Relaxed structures: C2/m Lu2Si2O7(110) on R-3m RbYS2(11-20)

4 cells of Lu2Si2O7(110) on 2 of RbYS2(11-20), with [1-12] along [1-100]; the film is strained by +3.7% and +0.3% in the plane and −1.5% along its normal. The learned potential PET-MAD placed the film on the substrate, for up to three pairs of terminations. DFT then relaxed up to 6 Å on each side of the interface, with the rest of the substrate held and the rest of the film rigid, and the same atoms of each slab alone.

The interface (32 Lu, 112 O, 18 Rb, 36 S, 32 Si and 18 Y atoms), relaxed in r2SCAN+rVV10:
248
Lattice="7.0104 0 0 -2.3368 15.2333 0 0 0 51.84" pbc="T T F"
Rb 0 0.002 6.815
Rb 2.337 7.618 6.815
S 2.516 2.405 7.095
S -0.175 5.217 7.095
S 4.853 10.022 7.095
S 2.162 12.834 7.095
Y 4.676 3.812 7.509
Y 0.002 11.429 7.509
Y 1.169 3.811 9.014
Y 3.506 11.427 9.014
Rb 3.507 0.002 9.06
Rb -1.167 7.618 9.06
S 5.895 2.254 9.198
S 3.454 5.367 9.197
S 1.221 9.87 9.198
S -1.219 12.984 9.197
Rb 0.004 -0.001 11.207
S 2.347 2.359 11.169
S -0.008 5.258 11.17
Rb 2.34 7.616 11.207
S 4.684 9.976 11.169
S 2.329 12.875 11.17
Y 4.674 3.81 11.251
Y 0.001 11.426 11.251
Rb 3.505 0 13.207
S 5.842 2.332 13.207
Y 1.168 3.808 13.207
S 3.505 5.285 13.207
Rb -1.168 7.617 13.207
S 1.168 9.949 13.207
Y 3.505 11.425 13.207
S -1.168 12.901 13.207
Rb 0 0 15.231
S 2.337 2.332 15.231
Y 4.674 3.808 15.231
S 0 5.285 15.231
Rb 2.337 7.617 15.231
S 4.674 9.949 15.231
Y 0 11.425 15.231
S 2.337 12.901 15.231
Rb 3.505 0 17.255
S 5.842 2.332 17.255
Y 1.168 3.808 17.255
S 3.505 5.285 17.255
Rb -1.168 7.617 17.255
S 1.168 9.949 17.255
Y 3.505 11.425 17.255
S -1.168 12.901 17.255
Rb 0.004 0.024 19.211
S 2.322 2.342 19.246
Y 0.02 11.409 19.201
S 2.366 12.902 19.244
Y 4.65 3.825 19.274
S -0.024 5.261 19.343
S 4.701 9.953 19.303
Rb 2.363 7.572 19.359
Rb 3.483 0.008 21.188
S 5.76 2.233 21.232
S -1.099 12.95 21.16
S 1.303 9.982 21.264
Y 3.609 11.523 21.283
Y 1.117 3.68 21.409
S 3.411 5.266 21.436
Rb -1.067 7.41 21.795
Y 0.204 11.543 23.058
Rb -2.252 15.119 23.088
Y 4.517 3.582 23.184
S 4.997 10.148 23.216
S 2.283 2.087 23.287
S 2.285 13.079 23.27
S -0.139 4.789 23.491
Rb 2.362 8.491 23.782
O 0.502 10.869 25.24
O 4.922 3.272 25.414
O 4.7 6.941 25.396
O -0.555 14.504 25.537
O 3.683 14.831 25.503
O 2.282 4.151 25.561
O 0.613 7.073 25.611
Lu 0.286 3.252 25.682
O 3.211 10.497 25.706
Lu 1.631 14.31 25.737
Lu 5.304 10.492 25.852
Lu 2.712 6.364 26.038
Si -0.903 7.225 26.219
Si 3.619 3.564 26.349
Si 1.791 10.972 26.277
Si -1.919 14.978 26.289
O 0.467 1.345 26.749
O -1.124 8.765 26.839
O 1.831 12.511 26.86
O 3.785 4.912 27.248
O 3.252 2.278 27.255
O -0.9 6.343 27.604
O 1.543 9.99 27.577
O -0.028 3.781 27.738
O -1.349 11.431 27.723
O -2.081 14.122 27.689
O 2.746 7.478 27.809
O 1.694 15.04 27.778
Si 3.668 1.242 28.468
Si 2.375 8.907 28.532
Si -0.408 5.144 28.579
Si -1.633 12.807 28.567
Lu 0.204 1.722 28.912
Lu -0.932 9.344 28.946
Lu 1.949 13.135 28.974
Lu 3.202 5.524 29.134
O 4.983 1.875 29.226
O 3.747 9.527 29.191
O 0.965 5.653 29.315
O -0.259 13.258 29.339
O 2.31 1.119 29.391
O 4.041 12.561 29.494
O 5.321 4.948 29.595
O 1.112 8.711 29.566
O 6.975 0.098 30.508
O 2.886 3.906 30.508
O 5.807 7.714 30.508
O 1.717 11.523 30.508
O 0.188 3.203 30.551
O 3.109 7.011 30.551
O -0.98 10.82 30.551
O 1.941 14.628 30.551
Lu 4.989 3.328 30.936
Lu 0.899 7.136 30.936
Lu 3.821 10.945 30.936
Lu -0.269 14.753 30.936
Si 1.486 3.768 31.371
Si 4.407 7.577 31.371
Si 0.317 11.385 31.371
Si 3.238 15.193 31.371
O 5.273 1.376 32.106
O 1.183 5.184 32.106
O 4.104 8.992 32.106
O 0.015 12.8 32.106
O 1.75 2.672 32.539
O 4.671 6.481 32.539
O 0.581 10.289 32.539
O 3.503 14.097 32.539
O 2.314 0.16 32.97
O 5.235 3.969 32.97
O 1.145 7.777 32.97
O 4.066 11.585 32.97
Si 2.014 1.575 33.708
Si 4.935 5.383 33.708
Si 0.845 9.192 33.708
Si 3.766 13 33.708
Lu 5.52 2.016 34.143
Lu 1.43 5.824 34.143
Lu 4.351 9.633 34.143
Lu 0.262 13.441 34.143
O 3.31 2.143 34.526
O -0.78 5.952 34.526
O 2.141 9.76 34.526
O -1.948 13.568 34.526
O 0.614 1.438 34.57
O 3.535 5.247 34.57
O -0.554 9.055 34.57
O 2.367 12.863 34.57
O 5.27 0.433 35.67
O 5.493 3.539 35.713
O 1.18 4.242 35.67
O 1.404 7.347 35.713
O 4.101 8.05 35.67
O 4.325 11.155 35.713
O 0.012 11.858 35.67
O 0.235 14.964 35.713
Lu 3.284 3.664 36.098
Lu -0.806 7.472 36.098
Lu 2.115 11.28 36.098
Lu -1.974 15.089 36.098
Si 3.87 0.296 36.533
Si -0.22 4.104 36.533
Si 2.701 7.912 36.533
Si -1.388 11.721 36.533
O 3.567 1.711 37.268
O -0.522 5.52 37.268
O 2.399 9.328 37.268
O -1.691 13.136 37.268
O 0.045 3.008 37.701
O 2.966 6.816 37.701
O -1.124 10.625 37.701
O 1.797 14.433 37.701
O 0.608 0.496 38.132
O 3.529 4.304 38.132
O -0.56 8.113 38.132
O 2.361 11.921 38.132
Si 0.308 1.911 38.87
Si 3.229 5.719 38.87
Si -0.86 9.527 38.87
Si 2.061 13.336 38.87
Lu 3.814 2.352 39.304
Lu -0.275 6.16 39.304
Lu 2.646 9.969 39.304
Lu -1.444 13.777 39.304
O 5.919 1.774 39.732
O 1.605 2.479 39.688
O 1.83 5.582 39.732
O 4.526 6.287 39.688
O 4.751 9.391 39.732
O 0.436 10.095 39.688
O 0.661 13.199 39.732
O 3.357 13.904 39.688
O 3.559 0.747 40.783
O -0.531 4.556 40.783
O 2.39 8.364 40.783
O -1.699 12.172 40.783
O 3.818 3.805 40.972
O -0.271 7.613 40.972
O 2.65 11.422 40.972
O -1.44 15.23 40.972
Lu 5.656 0.17 41.297
Lu 1.567 3.978 41.297
Lu 4.488 7.787 41.297
Lu 0.398 11.595 41.297
Si 2.232 0.552 41.735
Si 5.154 4.361 41.735
Si 1.064 8.169 41.735
Si 3.985 11.977 41.735
O 1.826 1.979 42.44
O 4.747 5.787 42.44
O 0.657 9.595 42.44
O 3.578 13.404 42.44
O 5.666 3.285 42.834
O 1.577 7.093 42.834
O 4.498 10.901 42.834
O 0.408 14.71 42.834
O 5.643 0.724 43.407
O 1.553 4.532 43.407
O 4.474 8.341 43.407
O 0.385 12.149 43.407
Si 5.524 2.242 44.12
Si 1.435 6.051 44.12
Si 4.356 9.859 44.12
Si 0.266 13.667 44.12
Lu 1.922 2.706 44.392
Lu 4.843 6.514 44.392
Lu 0.753 10.322 44.392
Lu 3.675 14.131 44.392
O 4.038 2.459 44.736
O -0.051 6.267 44.736
O 2.87 10.075 44.736
O -1.22 13.884 44.736
O -0.109 2.353 44.973
O 2.812 6.162 44.973
O -1.277 9.97 44.973
O 1.644 13.778 44.973

The strained slab of C2/m Lu2Si2O7(110) alone (32 Lu, 112 O and 32 Si atoms), relaxed in r2SCAN+rVV10:
176
Lattice="7.0104 0 0 -2.3368 15.2333 0 0 0 33.6" pbc="T T F"
O 1.898 3.335 7.009
O 4.819 7.143 7.01
O 0.729 10.952 7.009
O 3.65 14.76 7.01
O 4.757 3.226 7.242
O 0.667 7.034 7.242
O 3.588 10.842 7.242
O -0.501 14.65 7.242
Lu -0.132 2.983 7.57
Lu 2.789 6.791 7.57
Lu -1.301 10.599 7.57
Lu 1.62 14.407 7.57
Si 3.274 3.454 7.866
Si -0.815 7.262 7.866
Si 2.105 11.07 7.866
Si -1.984 14.878 7.866
O 0.241 1.17 8.56
O 3.163 4.978 8.56
O -0.927 8.787 8.56
O 1.994 12.595 8.56
O 3.131 2.419 9.147
O 6.052 6.227 9.148
O 1.962 10.036 9.148
O 4.883 13.845 9.148
O -0.056 3.702 9.505
O 2.865 7.51 9.505
O -1.225 11.319 9.505
O 1.697 15.127 9.505
Si 3.643 1.319 10.225
Si -0.447 5.127 10.225
Si 2.474 8.935 10.225
Si -1.615 12.744 10.225
Lu 0.216 1.707 10.667
Lu 3.138 5.516 10.667
Lu -0.952 9.324 10.667
Lu 1.969 13.132 10.667
O 4.989 1.873 10.976
O 0.899 5.682 10.976
O 3.82 9.49 10.976
O -0.269 13.298 10.976
O 2.308 1.118 11.167
O 5.229 4.926 11.168
O 1.14 8.734 11.168
O 4.061 12.543 11.168
O 6.974 0.098 12.19
O 0.187 3.204 12.233
O 2.885 3.907 12.19
O 3.108 7.012 12.233
O 5.806 7.715 12.19
O -0.981 10.82 12.233
O 1.716 11.523 12.19
O 1.94 14.629 12.233
Lu 4.988 3.329 12.618
Lu 0.899 7.137 12.618
Lu 3.82 10.945 12.618
Lu -0.27 14.754 12.618
Si 1.485 3.769 13.053
Si 4.406 7.577 13.053
Si 0.316 11.386 13.053
Si 3.237 15.194 13.053
O 5.272 1.376 13.788
O 1.182 5.184 13.788
O 4.103 8.993 13.788
O 0.014 12.801 13.788
O 1.749 2.673 14.221
O 4.67 6.481 14.221
O 0.581 10.29 14.221
O 3.502 14.098 14.221
O 2.313 0.161 14.652
O 5.234 3.969 14.652
O 1.144 7.777 14.652
O 4.065 11.586 14.652
Si 2.013 1.576 15.39
Si 4.934 5.384 15.39
Si 0.844 9.192 15.39
Si 3.765 13.001 15.39
Lu 5.519 2.017 15.825
Lu 1.429 5.825 15.825
Lu 4.351 9.633 15.825
Lu 0.261 13.442 15.825
O 3.309 2.144 16.208
O -0.781 5.952 16.208
O 2.141 9.76 16.208
O -1.949 13.569 16.208
O 0.613 1.439 16.252
O 3.534 5.247 16.252
O -0.555 9.056 16.252
O 2.366 12.864 16.252
O 5.269 0.434 17.352
O 5.492 3.539 17.395
O 1.179 4.242 17.352
O 1.403 7.348 17.395
O 4.1 8.051 17.352
O 4.324 11.156 17.395
O 0.011 11.859 17.352
O 0.234 14.964 17.395
Lu 3.283 3.664 17.779
Lu -0.807 7.473 17.779
Lu 2.114 11.281 17.779
Lu -1.975 15.089 17.779
Si 3.869 0.296 18.215
Si -0.221 4.105 18.215
Si 2.7 7.913 18.215
Si -1.389 11.721 18.215
O 3.566 1.712 18.95
O -0.523 5.52 18.95
O 2.398 9.329 18.95
O -1.692 13.137 18.95
O 0.044 3.009 19.383
O 2.965 6.817 19.383
O -1.125 10.625 19.383
O 1.796 14.434 19.383
O 0.607 0.496 19.814
O 3.528 4.305 19.814
O -0.561 8.113 19.814
O 2.36 11.921 19.814
Si 0.307 1.911 20.552
Si 3.228 5.72 20.552
Si -0.861 9.528 20.552
Si 2.06 13.336 20.552
Lu 3.813 2.353 20.986
Lu -0.276 6.161 20.986
Lu 2.645 9.969 20.986
Lu -1.444 13.777 20.986
O 5.918 1.775 21.413
O 1.604 2.479 21.369
O 1.829 5.583 21.413
O 4.525 6.288 21.369
O 4.75 9.391 21.413
O 0.435 10.096 21.369
O 0.66 13.2 21.413
O 3.356 13.905 21.369
O 3.558 0.748 22.465
O -0.532 4.556 22.465
O 2.389 8.365 22.465
O -1.7 12.173 22.465
O 3.817 3.806 22.654
O -0.272 7.614 22.654
O 2.649 11.422 22.654
O -1.441 15.231 22.654
Lu 5.655 0.171 22.978
Lu 1.566 3.979 22.978
Lu 4.487 7.787 22.978
Lu 0.397 11.596 22.978
Si 2.232 0.553 23.417
Si 5.153 4.362 23.417
Si 1.063 8.17 23.417
Si 3.984 11.978 23.417
O 1.825 1.979 24.122
O 4.746 5.788 24.122
O 0.656 9.596 24.122
O 3.577 13.404 24.122
O 5.665 3.285 24.516
O 1.576 7.094 24.516
O 4.497 10.902 24.516
O 0.407 14.71 24.516
O 5.642 0.724 25.089
O 1.553 4.533 25.089
O 4.474 8.341 25.089
O 0.384 12.149 25.089
Si 5.523 2.243 25.802
Si 1.434 6.051 25.802
Si 4.355 9.859 25.802
Si 0.265 13.668 25.802
Lu 1.921 2.706 26.074
Lu 4.842 6.514 26.074
Lu 0.753 10.323 26.074
Lu 3.674 14.131 26.074
O 4.037 2.459 26.418
O -0.052 6.268 26.418
O 2.869 10.076 26.418
O -1.221 13.884 26.418
O -0.11 2.354 26.655
O 2.812 6.162 26.655
O -1.278 9.97 26.655
O 1.643 13.779 26.655
